Relaxed structures from a DFT study of Li on Zn's site at the coherent twin boundary on (111) in ZnTe (F-43m)

They can include metastable forms and reference structures, such as a clean host or a free molecule. Learned potentials proposed many of the starting structures, and made any amorphous part.

A guest at one site (LiTe120Zn119, charge -1), relaxed in r2SCAN:
240
Lattice="12.9704 -7.4884 0 0 14.9769 0 0 0 35.3345" pbc="T T T"
Te 6.486 -3.745 2.632
Te 10.809 -3.745 2.633
Te 0 0 2.634
Te 4.323 -0.001 2.633
Te 8.647 0 2.627
Te 2.161 3.744 2.633
Te 6.484 3.744 2.632
Te 10.809 3.745 2.633
Te 0 7.489 2.632
Te 4.323 7.488 2.627
Te 8.648 7.488 2.633
Te 2.162 11.233 2.633
Zn 8.647 -4.993 3.524
Zn 2.161 -1.248 3.528
Zn 6.487 -1.248 3.519
Zn 10.807 -1.247 3.519
Zn 0 2.495 3.528
Zn 4.323 2.496 3.524
Zn 8.647 2.494 3.52
Zn 2.163 6.241 3.519
Zn 6.484 6.241 3.52
Zn 10.809 6.241 3.528
Zn 0 9.985 3.524
Zn 4.324 9.983 3.519
Te 8.649 -4.994 6.162
Te 2.162 -1.248 6.165
Te 6.489 -1.248 6.157
Te 10.806 -1.245 6.157
Te 0 2.496 6.165
Te 4.321 2.495 6.162
Te 8.645 2.492 6.157
Te 2.164 6.244 6.157
Te 6.481 6.241 6.157
Te 10.808 6.24 6.165
Te 0 9.987 6.162
Te 4.325 9.981 6.157
Zn 4.329 -2.499 7.049
Zn 0 4.999 7.049
Zn 8.641 4.989 7.049
Zn 10.809 -6.241 7.072
Zn 8.649 -2.498 7.06
Zn 2.161 1.248 7.073
Zn 6.483 1.247 7.06
Zn 10.809 1.25 7.06
Zn 4.322 4.991 7.06
Zn 2.161 8.739 7.06
Zn 6.487 8.735 7.06
Zn 0 12.481 7.073
Te 10.818 -6.246 9.713
Te 4.337 -2.504 9.689
Te 8.654 -2.5 9.706
Te 2.152 1.242 9.713
Te 6.478 1.243 9.707
Te 10.808 1.256 9.707
Te 0 5.007 9.689
Te 4.316 4.989 9.707
Te 8.633 4.984 9.689
Te 2.162 8.745 9.707
Te 6.492 8.731 9.707
Te 0 12.492 9.713
Zn 8.661 -5.001 10.605
Zn 2.186 -1.263 10.626
Zn 6.489 -1.256 10.597
Zn 10.813 -1.241 10.597
Zn 0 2.524 10.626
Zn 4.309 2.488 10.605
Zn 8.638 2.496 10.597
Zn 2.157 6.248 10.597
Zn 6.481 6.232 10.597
Zn 10.784 6.226 10.626
Zn 0 10.001 10.605
Zn 4.332 9.985 10.597
Te 8.661 -5.001 13.243
Te 2.182 -1.26 13.227
Te 6.501 -1.256 13.236
Te 10.807 -1.23 13.236
Te 0 2.519 13.227
Te 4.31 2.488 13.243
Te 8.632 2.486 13.237
Te 6.469 6.232 13.237
Te 10.789 6.229 13.228
Te 2.163 6.258 13.237
Te 0 10.001 13.243
Te 4.338 9.974 13.236
Zn 6.501 -3.754 14.108
Zn 10.845 -3.738 14.091
Li 0 0 14.123
Zn 4.311 -0.035 14.091
Zn 8.647 0 14.113
Zn 6.469 3.735 14.108
Zn 2.125 3.751 14.091
Zn 10.784 3.773 14.091
Zn 0 7.507 14.107
Zn 4.323 7.488 14.113
Zn 8.659 7.453 14.091
Zn 2.186 11.261 14.092
Te 10.809 -3.754 16.758
Te 6.485 -3.744 16.763
Te 0 0 16.8
Te 4.315 0.004 16.758
Te 8.647 0 16.767
Te 2.161 3.735 16.758
Te 6.485 3.744 16.763
Te 10.816 3.749 16.758
Te 0 7.488 16.763
Te 4.323 7.488 16.767
Te 8.655 7.493 16.758
Te 2.153 11.238 16.758
Zn 4.315 -2.492 17.628
Zn 8.656 -2.503 17.632
Zn 6.474 1.243 17.632
Zn 10.81 1.259 17.632
Zn 0 4.982 17.628
Zn 4.314 4.986 17.632
Zn 8.655 4.997 17.628
Zn 2.16 8.748 17.632
Zn 6.495 8.731 17.632
Zn 10.84 -6.259 17.656
Zn 2.13 1.23 17.657
Zn -0.001 12.517 17.656
Te 10.798 -6.235 20.315
Te 4.321 -2.495 20.291
Te 8.644 -2.497 20.293
Te 6.486 1.25 20.293
Te 10.81 1.246 20.293
Te 2.172 1.254 20.315
Te 0 4.989 20.29
Te 4.326 4.992 20.293
Te 8.649 4.994 20.291
Te 2.16 8.735 20.293
Te 6.484 8.738 20.293
Te 0 12.469 20.315
Zn 8.641 -4.99 21.181
Zn 10.809 -1.251 21.166
Zn 2.159 -1.247 21.173
Zn 6.482 -1.247 21.166
Zn 0 2.493 21.173
Zn 4.328 2.499 21.181
Zn 8.649 2.498 21.166
Zn 2.161 6.238 21.166
Zn 6.488 6.241 21.166
Zn 10.812 6.242 21.173
Zn 0 9.978 21.181
Zn 4.321 9.986 21.166
Te 8.642 -4.99 23.835
Te 2.163 -1.249 23.831
Te 6.484 -1.247 23.824
Te 10.808 -1.249 23.824
Te 0 2.497 23.831
Te 4.328 2.499 23.835
Te 8.648 2.496 23.824
Te 2.162 6.239 23.824
Te 6.486 6.241 23.824
Te 10.807 6.24 23.831
Te 0 9.979 23.835
Te 4.322 9.985 23.824
Zn 6.48 -3.742 24.713
Zn 10.808 -3.744 24.711
Zn 0 0 24.711
Zn 4.324 0 24.711
Zn 8.647 0 24.708
Zn 2.162 3.744 24.711
Zn 6.489 3.747 24.713
Zn 10.809 3.743 24.712
Zn 0 7.483 24.713
Zn 4.323 7.488 24.708
Zn 8.646 7.489 24.712
Zn 2.161 11.232 24.712
Te 6.483 -3.743 27.376
Te 10.808 -3.744 27.375
Te 0 0 27.375
Te 4.324 0 27.375
Te 8.647 0 27.372
Te 2.162 3.744 27.375
Te 6.487 3.745 27.376
Te 10.808 3.744 27.375
Te 0 7.486 27.375
Te 4.323 7.488 27.372
Te 8.646 7.489 27.375
Te 2.162 11.232 27.375
Zn 8.646 -4.992 28.258
Zn 2.162 -1.248 28.26
Zn 6.485 -1.247 28.26
Zn 10.808 -1.248 28.26
Zn 0 2.496 28.259
Zn 4.324 2.497 28.258
Zn 8.648 2.495 28.26
Zn 2.163 6.24 28.26
Zn 6.485 6.241 28.26
Zn 10.809 6.24 28.26
Zn 0 9.984 28.259
Zn 4.323 9.984 28.26
Te 8.647 -4.993 30.906
Te 2.162 -1.248 30.907
Te 6.485 -1.248 30.907
Te 10.808 -1.248 30.907
Te 0 2.496 30.907
Te 4.323 2.496 30.906
Te 8.647 2.496 30.907
Te 2.162 6.24 30.907
Te 6.485 6.24 30.907
Te 10.808 6.24 30.907
Te 0 9.985 30.906
Te 4.323 9.984 30.907
Zn 10.809 -6.241 31.791
Zn 4.323 -2.496 31.791
Zn 8.647 -2.497 31.791
Zn 2.162 1.248 31.791
Zn 6.484 1.248 31.791
Zn 10.809 1.248 31.791
Zn 0 4.992 31.791
Zn 4.323 4.992 31.791
Zn 8.647 4.992 31.791
Zn 2.161 8.737 31.791
Zn 6.486 8.737 31.791
Zn 0 12.481 31.791
Te 10.809 -6.241 34.437
Te 4.323 -2.496 34.437
Te 8.647 -2.497 34.436
Te 2.161 1.248 34.437
Te 6.484 1.248 34.436
Te 10.809 1.249 34.436
Te 0 4.992 34.437
Te 4.323 4.991 34.436
Te 8.647 4.992 34.437
Te 2.161 8.737 34.436
Te 6.486 8.736 34.436
Te 0 12.481 34.437
Zn 6.485 -3.744 35.324
Zn 10.809 -3.745 35.325
Zn 0 0 35.326
Zn 4.323 0 35.325
Zn 8.647 0 35.32
Zn 2.161 3.744 35.325
Zn 6.485 3.744 35.324
Zn 10.809 3.745 35.326
Zn 0 7.489 35.324
Zn 4.323 7.488 35.32
Zn 8.647 7.488 35.326
Zn 2.162 11.233 35.326

A guest at one site (LiTe120Zn119, charge -1), relaxed in r2SCAN:
240
Lattice="12.9704 -7.4884 0 0 14.9769 0 0 0 35.3345" pbc="T T T"
Te 6.486 -3.744 2.626
Te 10.817 -3.749 2.621
Te 4.315 -0.004 2.621
Te 8.647 0 2.63
Te 2.154 3.739 2.621
Te 6.485 3.744 2.626
Te 10.809 3.754 2.621
Te 0 7.489 2.626
Te 4.324 7.489 2.63
Te 8.655 7.485 2.621
Te 2.161 11.242 2.621
Te 0 0 2.662
Zn 8.656 -4.997 3.491
Zn 10.81 -1.259 3.495
Zn 2.13 -1.23 3.518
Zn 6.475 -1.243 3.495
Zn 0 2.46 3.518
Zn 4.315 2.492 3.491
Zn 8.656 2.503 3.495
Zn 2.161 6.229 3.495
Zn 6.496 6.245 3.495
Zn 10.841 6.259 3.517
Zn 0 9.994 3.491
Zn 4.314 9.991 3.495
Te 8.649 -4.993 6.153
Te 2.172 -1.254 6.176
Te 6.486 -1.25 6.155
Te 10.81 -1.246 6.155
Te 0 2.508 6.176
Te 4.321 2.495 6.153
Te 8.645 2.497 6.155
Te 2.16 6.242 6.155
Te 6.485 6.238 6.155
Te 10.799 6.235 6.176
Te 0 9.988 6.153
Te 4.326 9.985 6.155
Zn 10.812 -6.242 7.04
Zn 4.328 -2.498 7.048
Zn 8.649 -2.497 7.034
Zn 2.159 1.247 7.04
Zn 6.483 1.247 7.034
Zn 10.809 1.251 7.034
Zn 0 4.998 7.048
Zn 4.322 4.991 7.034
Zn 8.643 4.99 7.048
Zn 2.162 8.739 7.034
Zn 6.488 8.736 7.034
Zn 0 12.485 7.04
Te 10.808 -6.24 9.709
Te 4.327 -2.498 9.713
Te 8.648 -2.496 9.702
Te 2.163 1.248 9.709
Te 6.485 1.247 9.702
Te 10.808 1.249 9.702
Te 0 4.997 9.713
Te 4.322 4.992 9.702
Te 8.643 4.99 9.713
Te 2.162 8.738 9.702
Te 6.486 8.736 9.702
Te 0 12.48 9.709
Zn 8.646 -4.992 10.587
Zn 2.163 -1.249 10.588
Zn 6.488 -1.248 10.588
Zn 10.807 -1.246 10.588
Zn 0 2.497 10.588
Zn 4.324 2.496 10.587
Zn 8.646 2.493 10.588
Zn 2.164 6.243 10.588
Zn 6.482 6.241 10.588
Zn 10.808 6.24 10.588
Zn 0 9.984 10.587
Zn 4.325 9.982 10.588
Te 8.646 -4.992 13.239
Te 2.162 -1.248 13.24
Te 6.486 -1.247 13.239
Te 10.808 -1.248 13.239
Te 0 2.496 13.24
Te 4.325 2.497 13.239
Te 8.647 2.495 13.239
Te 2.163 6.241 13.239
Te 6.484 6.241 13.239
Te 10.809 6.24 13.24
Te 0 9.984 13.239
Te 4.324 9.983 13.239
Zn 6.485 -3.744 14.119
Zn 10.809 -3.744 14.119
Zn 0 0 14.12
Zn 4.324 0 14.119
Zn 8.647 0 14.122
Zn 2.162 3.744 14.119
Zn 6.486 3.744 14.119
Zn 10.809 3.744 14.119
Zn 0 7.488 14.119
Zn 4.324 7.488 14.122
Zn 8.647 7.489 14.119
Zn 2.162 11.232 14.119
Te 6.485 -3.744 16.769
Te 10.809 -3.744 16.769
Te 0 0 16.77
Te 4.324 0 16.769
Te 8.647 0 16.771
Te 2.162 3.744 16.769
Te 6.486 3.744 16.769
Te 10.809 3.744 16.769
Te 0 7.488 16.769
Te 4.324 7.488 16.771
Te 8.647 7.488 16.769
Te 2.162 11.232 16.769
Zn 10.809 -6.24 17.654
Zn 4.323 -2.496 17.654
Zn 8.647 -2.497 17.653
Zn 2.162 1.248 17.654
Zn 6.485 1.248 17.653
Zn 10.809 1.248 17.653
Zn 0 4.992 17.654
Zn 4.324 4.992 17.653
Zn 8.647 4.992 17.654
Zn 2.161 8.736 17.653
Zn 6.486 8.737 17.653
Zn 0 12.48 17.654
Te 10.809 -6.24 20.299
Te 4.323 -2.496 20.299
Te 8.647 -2.497 20.299
Te 2.162 1.248 20.299
Te 6.485 1.249 20.299
Te 10.81 1.248 20.299
Te 0 4.992 20.299
Te 4.324 4.992 20.299
Te 8.648 4.992 20.299
Te 2.161 8.736 20.299
Te 6.486 8.737 20.299
Te 0 12.48 20.299
Zn 8.647 -4.993 21.188
Zn 2.162 -1.248 21.187
Zn 6.485 -1.248 21.186
Zn 10.808 -1.249 21.186
Zn 0 2.495 21.187
Zn 4.324 2.496 21.188
Zn 8.648 2.496 21.186
Zn 2.163 6.24 21.186
Zn 6.485 6.241 21.186
Zn 10.809 6.24 21.187
Zn 0 9.984 21.188
Zn 4.323 9.984 21.186
Te 8.646 -4.992 23.829
Te 2.161 -1.248 23.828
Te 6.485 -1.247 23.827
Te 10.807 -1.249 23.827
Te 0 2.495 23.829
Te 4.325 2.496 23.829
Te 8.649 2.495 23.827
Te 2.163 6.239 23.827
Te 6.486 6.242 23.827
Te 10.81 6.241 23.829
Te 0 9.983 23.829
Te 4.322 9.984 23.827
Zn 6.482 -3.743 24.721
Zn 10.809 -3.745 24.725
Zn 0 0 24.729
Zn 4.323 0 24.725
Zn 8.647 0 24.726
Zn 2.161 3.744 24.725
Zn 6.488 3.746 24.721
Zn 10.809 3.745 24.725
Zn 0 7.485 24.721
Zn 4.324 7.488 24.726
Zn 8.648 7.488 24.725
Zn 2.162 11.233 24.725
Te 6.478 -3.74 27.368
Te 10.809 -3.747 27.372
Te 0 0 27.376
Te 4.321 0.001 27.372
Te 8.647 0 27.375
Te 2.162 3.741 27.372
Te 6.493 3.749 27.368
Te 10.811 3.746 27.372
Te 0 7.48 27.368
Te 4.324 7.488 27.375
Te 8.65 7.49 27.372
Te 2.16 11.234 27.372
Zn 8.639 -4.988 28.26
Zn 10.808 -1.253 28.27
Zn 2.161 -1.247 28.282
Zn 6.482 -1.245 28.27
Zn 0 2.495 28.282
Zn 4.332 2.501 28.26
Zn 8.652 2.498 28.27
Zn 2.163 6.236 28.27
Zn 6.489 6.243 28.27
Zn 10.81 6.241 28.282
Zn 0 9.975 28.26
Zn 4.319 9.986 28.27
Te 8.634 -4.985 30.889
Te 10.808 -1.256 30.907
Te 2.152 -1.243 30.912
Te 6.478 -1.243 30.906
Te 0 2.485 30.912
Te 4.336 2.504 30.889
Te 8.654 2.5 30.906
Te 2.162 6.232 30.906
Te 6.492 6.245 30.907
Te 10.818 6.246 30.912
Te 0 9.97 30.889
Te 4.316 9.989 30.906
Zn 10.785 -6.227 31.822
Zn 4.31 -2.488 31.8
Zn 8.638 -2.496 31.792
Zn 10.813 1.241 31.792
Zn 2.185 1.262 31.821
Zn 6.489 1.256 31.792
Zn 0 4.976 31.801
Zn 4.332 4.992 31.792
Zn 8.661 5 31.8
Zn 2.157 8.729 31.792
Zn 6.481 8.744 31.792
Zn 0 12.454 31.821
Te 10.789 -6.229 34.424
Te 4.309 -2.488 34.441
Te 8.632 -2.486 34.433
Te 10.808 1.231 34.433
Te 2.182 1.26 34.423
Te 6.501 1.256 34.433
Te 0 4.976 34.441
Te 4.338 5.003 34.433
Te 8.661 5.001 34.441
Te 2.163 8.719 34.433
Te 6.469 8.745 34.433
Te 0 12.458 34.424
Zn 10.784 -3.772 35.288
Zn 6.47 -3.735 35.305
Li 0 0.001 35.32
Zn 4.311 0.035 35.288
Zn 8.647 0 35.31
Zn 2.186 3.716 35.289
Zn 10.845 3.738 35.289
Zn 6.501 3.753 35.305
Zn 0 7.471 35.305
Zn 4.324 7.489 35.31
Zn 8.659 7.524 35.288
Zn 2.125 11.226 35.288
